Relaxed structures from a DFT study of an O vacancy near the interface of amorphous HfO2 on amorphous InGaZnO4

They can include metastable forms and reference structures, such as a clean host or a free molecule. Learned potentials proposed many of the starting structures, and made any amorphous part.

A reaction's end (Ga20H2Hf40In20O159Zn20, charge +2), relaxed in r2SCAN:
261
Lattice="11 0 0 0 11 0 0 0 26.3517" pbc="T T T"
O 7.874 1.042 0.016
O 6.066 8.416 0.078
In 1.713 9.351 0.222
O 4.369 5.734 0.446
O 5.163 0.108 0.457
Ga 0.883 4.365 0.718
O 3.435 8.301 0.668
In 9.498 2.213 0.875
O 10.387 5.636 0.886
Zn 5.225 2.045 0.991
O 0.212 8.011 1.108
O 7.636 9.806 1.512
Zn 7.005 7.58 1.606
O 7.192 5.494 1.704
In 4.831 9.61 1.829
In 1.896 1.085 1.927
In 9.707 9.625 1.864
O 0.757 10.338 1.853
Zn 7.265 0.626 2.047
O 0.777 2.888 1.992
O 1.848 5.402 1.99
O 3.675 2.198 2.211
In 3.64 6.643 2.217
O 6.647 2.475 2.31
Ga 9.006 5.569 2.253
O 8.816 7.521 2.309
Ga 0.659 6.815 2.461
O 9.256 0.907 2.631
O 9.242 3.716 2.645
O 5.367 7.799 2.774
Zn 2.969 3.817 2.923
Zn 6.182 4.253 2.872
O 3.213 10.489 2.854
O 1.99 7.867 3.139
O 5.871 10.915 3.404
O 4.52 4.949 3.478
O 10.474 5.989 3.647
Ga 1.619 9.657 3.588
Zn 4.248 0.983 3.726
Zn 8.147 2.501 3.808
In 0.13 3.91 3.78
O 10.364 9.37 3.939
O 1.255 0.686 4.096
O 7.696 6.065 4.513
In 9.158 7.677 4.526
In 10.227 0.466 4.594
O 2.018 4.055 4.616
In 5.817 7.243 4.735
Ga 6.868 10.448 4.851
O 6.804 3.327 5.016
O 3.703 6.901 4.993
O 7.316 8.717 4.992
O 8.21 0.75 5.226
O 10.255 2.712 5.208
O 3.783 1.787 5.41
O 2.079 9.504 5.458
In 3.665 4.882 5.576
Ga 7.302 4.877 5.856
In 2.056 0.703 6.092
Zn 5.478 2.227 6.067
Ga 3.034 8.1 6.166
O 5.673 5.653 6.315
O 6.042 0.166 6.355
O 9.969 7.623 6.483
O 0.007 10.864 6.516
O 4.784 8.582 6.738
Zn 0.427 8.918 6.761
Ga 10.712 3.172 6.929
Ga 7.809 1.072 7.075
O 8.389 4.99 7.351
O 0.123 4.875 7.471
O 1.864 7.561 7.47
Ga 4.921 10.249 7.497
O 1.059 2.036 7.638
O 3.297 4.589 7.62
Ga 9.799 6.206 7.593
O 6.524 2.327 7.707
Zn 5.633 7.063 7.669
O 3.19 10.846 7.742
O 9.275 2.28 7.771
Zn 1.782 5.738 8.126
O 8.554 10.764 8.133
In 10.502 0.546 8.478
O 7.284 7.396 8.597
In 7.864 3.553 8.847
O 0.65 9.681 8.867
Zn 2.13 2.468 9.132
O 5.798 10.513 9.076
O 4.617 6.561 9.239
In 7.622 9.306 9.204
Ga 4.265 4.642 9.267
Ga 2.439 10.125 9.286
O 10.298 6.752 9.353
Zn 5.579 1.496 9.492
O 4.016 2.775 9.569
O 6.199 4.572 9.971
Ga 10.937 8.418 10.024
O 3.694 9.034 10.074
O 2.554 5.539 10.162
O 2.123 0.588 10.332
O 7.298 2.03 10.286
O 10.27 1.164 10.513
In 6.413 6.721 10.468
O 9.022 4.027 10.601
Ga 3.282 7.257 10.552
O 9.337 9.219 10.55
Ga 9.658 5.761 10.82
O 1.495 3.073 10.914
O 1.43 7.979 11.052
O 6.603 8.865 11.069
Ga 5.046 9.941 11.123
O 5.081 0.773 11.346
In 8.44 0.769 11.387
O 8.206 6.563 11.512
In 3.392 1.922 11.594
Zn 7.038 3.582 11.559
Zn 0.764 0.294 11.706
In 10.568 3.055 11.811
Ga 1.978 4.727 11.815
O 0.065 5.191 11.854
O 4.699 6.793 11.904
O 3.688 3.947 12.174
In 8.585 8.471 12.415
O 0.087 9.756 12.622
H 6.299 4.61 12.841
Ga 4.78 5.21 12.815
O 4.426 9.475 12.816
Ga 1 8.129 12.904
O 7.742 2.36 13.023
O 7.999 10.633 12.984
O 2.45 0.898 13.204
O 10.669 1.446 13.163
O 2.052 6.387 13.22
O 10.354 7.309 13.338
H 8.396 2.947 13.49
O 1.276 3.748 13.539
Zn 5.601 8.293 13.653
O 9.64 4.133 14.021
O 7.391 7.908 13.96
Zn 3.249 10.267 14.024
Zn 10.102 10.621 13.988
Hf 0.106 5.514 14.051
Hf 1.298 2.002 14.463
O 1.931 8.639 14.524
Hf 7.223 0.802 14.644
O 4.373 5.373 14.639
O 5.497 2.15 15.142
Hf 3.014 6.966 15.135
Zn 8.231 6.81 15.223
O 7.362 4.95 15.382
O 4.736 8.028 15.407
O 8.735 10.697 15.423
O 0.428 0.071 15.532
Hf 5.641 4.106 15.545
O 8.274 2.177 15.728
O 1.498 5.643 15.697
O 5.898 10.7 15.705
O 9.965 5.999 15.811
O 2.736 2.434 15.882
O 3.144 10.618 15.924
O 0.004 2.559 15.993
Hf 9.177 4.043 16.088
Hf 9.799 0.977 16.585
Hf 4.387 1.068 16.591
Hf 1.407 9.576 16.57
O 7.565 7.682 16.863
Hf 5.918 8.97 16.93
O 2.401 7.721 17.025
O 10.746 8.235 17.1
O 5.363 4.313 17.426
Hf 0.541 6.369 17.383
Hf 1.636 3.195 17.505
O 10.821 4.318 17.512
O 8.25 4.64 17.849
O 5.807 1.453 18.002
O 9.97 10.549 17.992
O 5.148 7.441 18.067
Hf 8.97 8.666 18.212
O 9.273 2.062 18.265
O 3.363 2.163 18.28
Hf 6.721 6.021 18.328
O 7.309 9.88 18.276
O 4.726 10.049 18.313
O 1.989 10.228 18.299
O 2.034 5.051 18.469
O 0.864 1.891 18.759
Hf 3.48 8.448 19.015
Hf 5.132 3.131 19.21
Hf 9.763 3.884 19.252
O 10.537 6.04 19.259
O 8.022 7.16 19.297
Hf 6.23 0.178 19.649
O 1.618 7.7 19.602
Hf 9.798 0.633 19.698
Hf 2.493 0.75 19.718
O 5.763 5.193 19.817
O 9.962 8.677 19.991
O 6.783 2.439 20.169
O 4.508 1.215 20.349
Hf 1.395 5.734 20.331
O 8.527 4.81 20.479
O 0.502 0.107 20.648
O 2.956 9.863 20.557
O 8.143 10.988 20.589
O 0.392 4.046 20.676
O 4.209 7.561 20.662
O 9.605 2.325 20.836
O 4.061 3.769 20.808
Hf 9.26 6.693 20.94
Hf 0.738 9.045 21.034
O 2.221 1.955 21.382
O 5.965 9.921 21.378
Hf 4.647 5.666 21.642
Hf 7.526 3.513 21.728
O 0.188 6.97 21.726
Hf 0.369 2.344 21.918
O 7.883 7.819 21.856
O 2.524 5.875 21.971
Hf 4.096 2.289 22.331
O 6.508 5.169 22.326
Hf 4.16 9.18 22.251
Hf 7.884 9.77 22.328
O 10.066 9.537 22.512
O 2.073 8.645 22.565
O 4.005 0.179 22.814
O 6.137 2.394 22.842
O 8.969 5.652 22.84
O 5.082 7.372 23.077
O 4.145 4.259 23.226
O 8.661 2.946 23.31
O 0.557 0.866 23.438
Hf 1.529 6.926 23.448
O 0.411 3.471 23.531
Hf 7.237 6.722 23.552
O 8.492 0.124 23.908
O 7.243 8.784 24.059
O 3.228 2.078 24.269
Hf 10.362 10.439 24.337
Hf 9.66 4.46 24.389
O 3.934 9.245 24.491
O 6.095 0.314 24.553
Hf 7.247 2.03 24.603
O 0.086 6.042 24.609
O 2.96 6.323 24.686
Hf 4.101 0.222 24.858
O 5.885 5.848 24.897
O 0.6 8.649 24.862
Hf 1.188 2.054 25.02
Hf 4.002 4.366 25.195
O 8.491 6.332 25.245
Hf 4.572 7.425 25.34
O 5.56 3.055 25.699
O 8.236 3.608 25.686
Hf 7.258 10.03 25.756
O 10.764 0.802 25.899
O 10.747 3.357 25.925
Hf 10.151 7.312 25.865
O 9.277 9.267 25.858
O 2.266 3.686 26.009
O 2.365 0.409 26.11
Zn 6.889 4.9 26.257

A reaction's end (Ga20H2Hf40In20O159Zn20, charge +2), relaxed in r2SCAN:
261
Lattice="11 0 0 0 11 0 0 0 26.3517" pbc="T T T"
O 7.9 1.062 0.022
O 6.078 8.418 0.087
In 1.737 9.35 0.224
O 4.381 5.731 0.444
O 5.204 0.09 0.457
Ga 0.871 4.363 0.719
O 3.448 8.291 0.67
In 9.529 2.191 0.891
O 10.388 5.628 0.866
Zn 5.251 2.036 0.989
O 0.226 7.995 1.112
O 7.645 9.803 1.52
Zn 6.995 7.522 1.588
O 7.19 5.45 1.7
In 4.859 9.579 1.826
O 0.757 10.318 1.845
In 1.896 1.064 1.915
In 9.709 9.588 1.86
O 0.767 2.86 1.977
O 1.851 5.38 1.994
Zn 7.279 0.605 2.077
O 3.679 2.169 2.189
Ga 9.01 5.534 2.218
In 3.652 6.613 2.228
O 6.654 2.43 2.324
O 8.803 7.481 2.294
Ga 0.665 6.795 2.463
O 9.249 3.687 2.624
O 9.267 0.884 2.651
O 5.379 7.759 2.782
O 3.221 10.463 2.82
Zn 2.97 3.791 2.891
Zn 6.221 4.205 2.904
O 2.004 7.837 3.134
O 5.868 10.863 3.414
O 4.537 4.881 3.465
O 10.476 5.953 3.631
Ga 1.642 9.627 3.569
Zn 4.256 0.953 3.695
Zn 8.197 2.454 3.827
In 0.126 3.872 3.779
O 10.352 9.299 3.919
O 1.251 0.617 4.092
O 7.703 5.977 4.539
In 9.146 7.609 4.514
In 10.215 0.382 4.585
O 2.017 3.993 4.59
In 5.826 7.146 4.739
O 3.711 6.801 4.948
Ga 6.853 10.362 4.856
O 6.819 3.258 5
O 7.304 8.633 5.003
O 8.192 0.65 5.238
O 10.22 2.639 5.169
O 3.782 1.732 5.388
O 2.12 9.43 5.431
In 3.678 4.777 5.559
Ga 7.308 4.785 5.889
Zn 5.486 2.151 6.02
In 2.071 0.605 6.067
Ga 3.035 7.992 6.117
O 5.668 5.555 6.311
O 6.007 0.051 6.373
O 9.94 7.512 6.477
O 10.996 10.709 6.466
Zn 0.432 8.776 6.741
O 4.78 8.417 6.773
Ga 10.68 3.042 6.911
Ga 7.78 0.953 7.085
O 0.104 4.751 7.422
O 8.37 4.868 7.403
O 1.862 7.421 7.401
Ga 4.888 10.1 7.484
O 1.049 1.902 7.563
O 3.314 4.48 7.597
Ga 9.796 6.082 7.573
O 9.245 2.131 7.723
O 6.506 2.261 7.665
Zn 5.571 6.878 7.735
O 3.174 10.727 7.721
Zn 1.771 5.593 8.065
O 8.479 10.56 8.088
In 10.456 0.366 8.379
O 7.201 7.163 8.719
O 0.663 9.524 8.814
In 7.884 3.411 8.925
Zn 2.095 2.151 9.114
O 5.726 10.382 9.102
In 7.569 9.092 9.186
Zn 5.549 1.365 9.283
Ga 4.193 4.455 9.304
O 4.606 6.324 9.318
O 10.314 6.682 9.316
Ga 2.436 9.954 9.264
O 3.978 2.596 9.515
Ga 10.946 8.334 10.03
O 3.724 8.881 10.017
O 7.395 1.667 10.058
O 2.406 5.396 10.102
O 6.123 4.248 10.154
O 2.282 0.399 10.336
O 10.277 0.944 10.338
O 9.151 3.928 10.511
Ga 3.23 7.131 10.514
O 9.322 9.113 10.549
In 6.36 6.462 10.624
Ga 9.694 5.664 10.753
O 1.453 2.678 10.906
O 1.437 7.921 11.073
O 6.586 8.775 11.091
Ga 5.056 9.907 11.061
In 8.526 0.387 11.169
O 5.208 0.852 11.363
Zn 6.407 2.698 11.441
O 8.248 6.45 11.518
Zn 0.735 0.629 11.589
In 3.407 1.848 11.586
Ga 1.665 4.34 11.556
O 0.04 5.207 11.918
O 4.578 6.761 11.909
O 3.623 3.974 12.057
In 9.533 3.174 12.448
In 8.584 8.365 12.427
O 0.286 9.98 12.575
O 7.63 2.194 12.849
O 4.423 9.564 12.785
H 6.24 4.622 12.862
Ga 1.085 8.355 12.912
Ga 3.746 5.516 12.977
O 8.182 10.522 12.96
O 10.674 1.608 13.182
H 6.761 5.027 13.229
O 2.56 1.025 13.31
O 2.213 6.59 13.375
O 10.479 7.461 13.353
O 1.388 3.931 13.575
Zn 5.606 8.366 13.615
O 7.341 7.786 13.913
Zn 10.142 10.718 13.902
O 9.65 4.388 14.095
Hf 0.228 5.675 14.076
Zn 3.31 10.371 14.083
Hf 1.332 2.148 14.437
Hf 7.288 0.95 14.563
O 1.941 8.793 14.623
O 4.319 5.525 14.728
O 5.537 2.303 15.097
Zn 8.269 6.918 15.287
Hf 3.067 7.204 15.33
O 4.793 8.224 15.418
O 8.783 10.84 15.375
O 0.477 0.221 15.525
Hf 5.643 4.25 15.525
O 7.373 5.09 15.459
O 8.322 2.317 15.666
O 5.94 10.852 15.683
O 1.542 5.798 15.762
O 10.012 6.121 15.846
O 2.764 2.572 15.889
O 0.033 2.707 15.978
O 3.19 10.736 15.994
Hf 9.19 4.165 16.152
Hf 9.835 1.101 16.543
Hf 4.424 1.228 16.553
Hf 1.374 9.749 16.625
O 7.601 7.851 16.866
Hf 5.961 9.148 16.958
O 2.426 7.894 17.139
O 10.773 8.342 17.124
O 5.37 4.394 17.414
Hf 0.545 6.473 17.429
Hf 1.664 3.309 17.517
O 10.842 4.425 17.544
O 8.268 4.745 17.881
O 10.062 10.657 17.946
O 5.809 1.552 18.005
O 5.173 7.55 18.038
O 9.29 2.164 18.238
Hf 9.001 8.781 18.222
O 3.38 2.277 18.293
Hf 6.722 6.135 18.328
O 7.378 10.042 18.278
O 2.018 10.353 18.346
O 4.794 10.127 18.401
O 2.053 5.159 18.497
O 0.883 2.007 18.771
Hf 3.5 8.558 19.048
Hf 5.149 3.228 19.208
Hf 9.792 3.964 19.279
O 10.547 6.132 19.291
O 8.043 7.261 19.291
O 1.631 7.798 19.65
Hf 6.252 0.286 19.678
Hf 9.813 0.717 19.671
Hf 2.516 0.859 19.733
O 5.768 5.297 19.805
O 9.98 8.789 19.998
O 6.801 2.521 20.171
O 4.525 1.307 20.367
Hf 1.407 5.824 20.362
O 8.536 4.889 20.486
O 8.176 0.076 20.612
O 2.968 9.961 20.591
O 0.501 0.211 20.66
O 0.405 4.131 20.708
O 4.235 7.645 20.673
O 9.622 2.404 20.811
O 4.091 3.847 20.818
Hf 9.269 6.766 20.951
Hf 0.75 9.141 21.064
O 2.239 2.04 21.413
O 5.991 10.006 21.395
Hf 7.552 3.581 21.738
Hf 4.662 5.74 21.651
O 0.192 7.047 21.749
Hf 0.374 2.397 21.927
O 7.888 7.879 21.865
O 2.547 5.955 21.987
Hf 4.12 2.36 22.344
O 6.518 5.227 22.325
Hf 4.173 9.248 22.268
Hf 7.898 9.832 22.332
O 10.088 9.585 22.526
O 2.091 8.715 22.584
O 4.022 0.242 22.832
O 8.973 5.693 22.843
O 6.169 2.452 22.853
O 5.093 7.423 23.09
O 4.158 4.314 23.23
O 8.713 2.972 23.285
O 0.567 0.905 23.443
O 0.44 3.51 23.546
Hf 1.536 6.992 23.468
Hf 7.251 6.768 23.569
O 8.518 0.184 23.91
O 7.265 8.836 24.067
O 3.26 2.138 24.296
Hf 9.671 4.493 24.393
Hf 10.377 10.474 24.354
O 3.959 9.288 24.504
O 6.118 0.351 24.556
Hf 7.302 2.043 24.585
O 0.096 6.074 24.606
O 2.958 6.356 24.7
Hf 4.125 0.264 24.871
O 5.899 5.882 24.897
O 0.615 8.674 24.866
Hf 1.203 2.081 25.021
Hf 3.995 4.375 25.2
O 8.501 6.372 25.247
Hf 4.578 7.442 25.337
O 8.231 3.641 25.648
O 5.569 3.086 25.722
Hf 7.257 10.055 25.775
O 10.795 0.815 25.915
O 10.738 3.358 25.92
Hf 10.158 7.332 25.864
O 9.291 9.295 25.866
O 2.259 3.71 26.015
O 2.384 0.42 26.109
Zn 6.829 4.854 26.261

A reaction's end (Ga20H2Hf40In20O159Zn20, charge +2), relaxed in HSE06:
261
Lattice="11 0 0 0 11 0 0 0 26.3517" pbc="T T T"
O 7.873 1.055 0.014
O 6.066 8.437 0.08
In 1.703 9.363 0.233
O 4.362 5.758 0.435
O 5.157 0.116 0.466
Ga 0.889 4.366 0.723
O 3.427 8.322 0.657
In 9.488 2.209 0.865
O 10.405 5.654 0.881
Zn 5.222 2.05 0.997
O 0.19 8.032 1.112
O 7.678 9.812 1.491
Zn 7.003 7.576 1.599
O 7.202 5.491 1.694
In 4.824 9.613 1.817
In 1.897 1.086 1.94
In 9.716 9.608 1.879
O 0.755 10.346 1.861
Zn 7.27 0.62 2.047
O 0.827 2.91 2.017
O 1.855 5.425 1.973
O 3.67 2.193 2.221
Ga 9.017 5.569 2.237
In 3.635 6.655 2.197
O 6.638 2.474 2.323
O 8.809 7.512 2.321
Ga 0.654 6.818 2.448
O 9.25 0.941 2.644
O 9.262 3.723 2.627
O 5.357 7.804 2.758
O 3.216 10.488 2.844
Zn 2.961 3.823 2.917
Zn 6.182 4.263 2.868
O 1.985 7.874 3.118
O 5.883 10.897 3.402
O 4.514 4.965 3.468
O 10.481 5.985 3.635
Ga 1.637 9.661 3.582
Zn 4.257 0.972 3.722
Zn 8.158 2.508 3.793
In 0.132 3.917 3.785
O 10.324 9.369 3.941
O 1.249 0.665 4.104
O 7.689 6.054 4.513
In 9.14 7.666 4.523
In 10.226 0.455 4.597
O 2.02 4.077 4.613
In 5.816 7.227 4.706
Ga 6.87 10.432 4.856
O 6.82 3.316 5.03
O 3.713 6.926 4.987
O 7.295 8.696 4.983
O 8.22 0.716 5.243
O 10.271 2.708 5.203
O 3.789 1.734 5.423
O 2.076 9.499 5.448
In 3.649 4.923 5.559
Ga 7.293 4.874 5.859
In 2.054 0.68 6.094
Zn 5.488 2.207 6.065
Ga 3.037 8.111 6.168
O 5.668 5.664 6.293
O 6.049 0.147 6.36
O 9.958 7.591 6.468
O 0.005 10.85 6.519
Zn 0.414 8.898 6.743
O 4.768 8.585 6.756
Ga 10.711 3.147 6.929
Ga 7.812 1.048 7.081
O 8.373 4.979 7.36
O 1.85 7.547 7.439
O 0.115 4.853 7.462
Ga 4.918 10.247 7.504
O 1.053 2.012 7.638
O 3.311 4.606 7.597
Ga 9.796 6.181 7.585
O 6.534 2.302 7.714
Zn 5.623 7.063 7.663
O 3.183 10.828 7.747
O 9.275 2.263 7.773
Zn 1.779 5.725 8.106
O 8.552 10.751 8.152
In 10.493 0.524 8.477
O 7.26 7.412 8.608
In 7.86 3.534 8.847
O 0.647 9.671 8.88
Zn 2.13 2.43 9.136
O 5.797 10.503 9.078
O 4.61 6.553 9.237
In 7.617 9.304 9.222
Ga 4.258 4.641 9.255
O 10.288 6.73 9.346
Ga 2.433 10.118 9.292
Zn 5.578 1.49 9.501
O 4.009 2.781 9.565
O 6.2 4.574 9.955
Ga 10.937 8.392 10.018
O 3.679 9.03 10.094
O 2.553 5.529 10.159
O 2.12 0.583 10.332
O 7.29 2.036 10.305
O 10.251 1.149 10.508
In 6.402 6.716 10.458
O 9.028 4.011 10.593
Ga 3.282 7.244 10.552
O 9.338 9.173 10.552
Ga 9.649 5.748 10.817
O 1.493 3.064 10.911
O 1.424 7.961 11.049
O 6.599 8.859 11.071
Ga 5.041 9.931 11.129
O 5.053 0.763 11.335
In 8.437 0.809 11.418
O 8.19 6.542 11.501
In 3.387 1.921 11.593
Zn 7.039 3.603 11.558
Zn 0.752 0.293 11.701
In 10.58 3.05 11.788
Ga 1.973 4.717 11.806
O 0.057 5.175 11.848
O 4.691 6.776 11.886
O 3.676 3.937 12.179
In 8.579 8.45 12.396
O 0.097 9.754 12.627
Ga 4.757 5.21 12.813
O 4.446 9.483 12.831
H 6.283 4.61 12.857
Ga 0.994 8.124 12.899
O 7.75 2.376 13.037
O 8.008 10.649 12.985
O 10.673 1.46 13.15
O 2.451 0.912 13.203
O 2.049 6.387 13.22
O 10.354 7.299 13.318
H 8.407 2.958 13.498
O 1.273 3.753 13.535
Zn 5.627 8.334 13.694
O 9.643 4.136 14.038
Hf 0.109 5.511 14.044
O 7.418 7.926 13.959
Zn 3.239 10.272 14.015
Zn 10.105 10.625 13.985
Hf 1.295 2.008 14.461
O 1.931 8.638 14.52
O 4.378 5.377 14.638
Hf 7.231 0.813 14.657
Hf 3.013 6.971 15.132
O 5.503 2.159 15.159
Zn 8.231 6.819 15.235
O 7.364 4.957 15.39
O 4.739 8.025 15.421
O 8.74 10.715 15.425
O 0.426 0.074 15.536
Hf 5.645 4.115 15.552
O 8.283 2.183 15.739
O 1.499 5.655 15.691
O 5.903 10.706 15.712
O 9.974 6.005 15.809
O 2.731 2.435 15.884
O 3.145 10.625 15.922
O 0.013 2.56 16
Hf 9.177 4.053 16.088
Hf 9.804 0.983 16.591
Hf 4.387 1.071 16.597
Hf 1.419 9.578 16.568
O 7.564 7.688 16.877
Hf 5.918 8.976 16.947
O 2.397 7.724 17.019
O 10.748 8.239 17.11
O 5.371 4.322 17.431
Hf 0.539 6.368 17.374
Hf 1.634 3.193 17.506
O 10.821 4.32 17.511
O 8.256 4.649 17.855
O 5.801 1.455 18.01
O 9.956 10.555 17.999
O 5.153 7.447 18.081
Hf 8.972 8.67 18.221
O 9.285 2.067 18.272
O 3.364 2.167 18.276
Hf 6.723 6.024 18.341
O 7.305 9.878 18.286
O 4.728 10.05 18.321
O 1.999 10.225 18.298
O 2.025 5.056 18.463
O 0.872 1.888 18.759
Hf 3.48 8.453 19.025
Hf 5.132 3.13 19.216
Hf 9.767 3.889 19.254
O 10.542 6.04 19.262
O 8.029 7.163 19.304
O 1.624 7.702 19.607
Hf 6.227 0.18 19.655
Hf 9.8 0.639 19.702
Hf 2.491 0.751 19.719
O 5.765 5.188 19.824
O 9.966 8.677 19.997
O 6.778 2.441 20.178
O 4.504 1.22 20.347
Hf 1.39 5.739 20.325
O 8.534 4.81 20.484
O 0.506 0.107 20.645
O 2.956 9.865 20.559
O 8.144 10.991 20.589
O 0.395 4.049 20.677
O 4.207 7.566 20.669
O 9.62 2.326 20.837
O 4.071 3.769 20.815
Hf 9.263 6.696 20.941
Hf 0.74 9.046 21.035
O 2.224 1.957 21.383
O 5.971 9.927 21.379
Hf 4.643 5.668 21.65
Hf 7.514 3.529 21.731
O 0.193 6.976 21.722
Hf 0.375 2.349 21.92
O 7.895 7.824 21.864
O 2.521 5.874 21.964
Hf 4.095 2.289 22.334
O 6.505 5.183 22.331
Hf 4.165 9.184 22.251
Hf 7.888 9.774 22.327
O 10.068 9.546 22.515
O 2.074 8.646 22.563
O 4.014 0.184 22.819
O 6.135 2.406 22.849
O 8.966 5.655 22.84
O 5.082 7.378 23.076
O 4.141 4.261 23.228
O 8.647 2.961 23.307
O 0.553 0.879 23.441
Hf 1.538 6.927 23.439
O 0.4 3.468 23.541
Hf 7.239 6.731 23.551
O 8.488 0.122 23.91
O 7.235 8.792 24.053
O 3.224 2.072 24.271
Hf 10.363 10.444 24.337
Hf 9.662 4.465 24.386
O 3.943 9.253 24.48
O 6.093 0.33 24.568
Hf 7.239 2.044 24.604
O 0.091 6.051 24.597
O 2.97 6.333 24.677
Hf 4.1 0.224 24.861
O 5.89 5.868 24.9
O 0.611 8.662 24.873
Hf 1.187 2.059 25.023
Hf 3.997 4.388 25.193
O 8.506 6.338 25.237
Hf 4.576 7.442 25.336
O 5.556 3.081 25.711
O 8.241 3.611 25.678
Hf 7.273 10.039 25.747
O 9.28 9.261 25.827
O 10.761 0.809 25.897
O 10.746 3.357 25.945
Hf 10.16 7.322 25.852
O 2.263 3.697 25.998
O 2.36 0.408 26.116
Zn 6.888 4.894 26.248
